Relaxed structures from a DFT study of gaseous HCOOMe; name: methyl formate

They can include metastable forms and fragments. An ion may have rearranged or come apart. Learned potentials proposed many of the starting structures.

The neutral form of the molecule with SMILES COC=O (2 C, 4 H and 2 O atoms, singlet), relaxed in ωB97X-D3(BJ):
8
pbc="F F F"
C -1.023 -0.135 0.015
O 0.264 -0.737 -0.192
C 1.305 0.086 -0.041
O 1.242 1.248 0.247
H -1.749 -0.929 -0.146
H -1.179 0.679 -0.694
H -1.099 0.256 1.031
H 2.238 -0.467 -0.221

The cation of the molecule with SMILES COC=O (2 C, 4 H and 2 O atoms, charge +1, doublet), relaxed in ωB97X-D3(BJ):
8
pbc="F F F"
C -1.083 -0.073 0.024
O 0.252 -0.71 -0.194
C 1.297 -0.033 -0.06
O 1.345 1.189 0.26
H -1.786 -0.88 -0.15
H -1.19 0.728 -0.706
H -1.116 0.283 1.053
H 2.281 -0.504 -0.227

The anion of the molecule with SMILES COC=O (2 C, 4 H and 2 O atoms, charge -1, doublet), relaxed in ωB97X-D3(BJ):
8
pbc="F F F"
C -1.995 -0.116 -0.034
O 1.84 -1.029 -0.453
C 1.984 0.111 0.033
O 1.121 0.928 0.431
H -2.79 0.574 0.228
H -2.266 -1.088 -0.431
H -0.948 0.156 0.095
H 3.055 0.465 0.131

The neutral form of the molecule with SMILES [CH2]OC=O (2 C, 3 H and 2 O atoms, doublet), relaxed in ωB97X-D3(BJ):
7
pbc="F F F"
C -1.158 0.065 -0.214
O 0.09 -0.201 -0.702
C 1.139 -0.107 0.151
O 1.067 0.197 1.304
H -1.26 0.39 0.808
H -1.937 0.012 -0.955
H 2.059 -0.356 -0.392

The cation of the molecule with SMILES [CH2]OC=O (2 C, 3 H and 2 O atoms, charge +1, singlet), relaxed in ωB97X-D3(BJ):
7
pbc="F F F"
C -1.155 0.157 0.074
O -0.263 -0.202 -0.702
C 1.252 -0.187 -0.133
O 1.419 0.151 0.95
H -0.912 0.468 1.097
H -2.18 0.15 -0.302
H 1.84 -0.536 -0.985

The anion of the molecule with SMILES [CH2]OC=O (2 C, 3 H and 2 O atoms, charge -1, singlet), relaxed in ωB97X-D3(BJ):
7
pbc="F F F"
C -1.032 -0.619 0.026
O 0.139 0.137 -0.594
C 1.02 0.581 0.254
O 2.02 1.211 -0.054
H -1.895 -0.065 -0.387
H -1.009 -1.566 -0.542
H 0.758 0.322 1.296
